Relaxed crystal structures

TlFe(BO3)2 (R-3), relaxed in HSE06:
{"group": "R-3", "cell": {"a": 4.785, "c": 15.33}, "sites": [["Tl", "3a", 0, 0, 0], ["Fe", "3b", 0, 0, 0.5], ["B", "6c", 0, 0, 0.2437], ["O", "18f", 0.0273, 0.2996, 0.2447]]}

CaMn(BO3)2 (R-3), relaxed in HSE06:
{"group": "R-3", "cell": {"a": 4.706, "c": 15.652}, "sites": [["Ca", "3a", 0, 0, 0], ["Mn", "3b", 0, 0, 0.5], ["B", "6c", 0, 0, 0.2326], ["O", "18f", 0.0476, 0.312, 0.2373]]}

LiTa(BO3)2 (R-3), relaxed in r2SCAN+U:
{"group": "R-3", "cell": {"a": 4.771, "c": 14.971}, "sites": [["Li", "3a", 0, 0, 0], ["Ta", "3b", 0, 0, 0.5], ["B", "6c", 0, 0, 0.2455], ["O", "18f", 0.0327, 0.3029, 0.2444]]}

LiSb(BO3)2 (R-3), relaxed in HSE06:
{"group": "R-3", "cell": {"a": 4.706, "c": 15.148}, "sites": [["Li", "3a", 0, 0, 0], ["Sb", "3b", 0, 0, 0.5], ["B", "6c", 0, 0, 0.2418], ["O", "18f", 0.0231, 0.3025, 0.243]]}

ZnHf(BO3)2 (R-3), relaxed in r2SCANh:
{"group": "R-3", "cell": {"a": 4.743, "c": 15.058}, "sites": [["Zn", "3a", 0, 0, 0], ["Hf", "3b", 0, 0, 0.5], ["B", "6c", 0, 0, 0.2513], ["O", "18f", 0.0059, 0.2925, 0.2495]]}

MgHf(BO3)2 (R-3), relaxed in r2SCANh:
{"group": "R-3", "cell": {"a": 4.731, "c": 15.074}, "sites": [["Mg", "3a", 0, 0, 0], ["Hf", "3b", 0, 0, 0.5], ["B", "6c", 0, 0, 0.2509], ["O", "18f", 0.0037, 0.2923, 0.2497]]}

CoHf(BO3)2 (R-3), relaxed in HSE06:
{"group": "R-3", "cell": {"a": 4.757, "c": 15.121}, "sites": [["Co", "3a", 0, 0, 0], ["Hf", "3b", 0, 0, 0.5], ["B", "6c", 0, 0, 0.2509], ["O", "18f", 0.007, 0.2922, 0.2494]]}
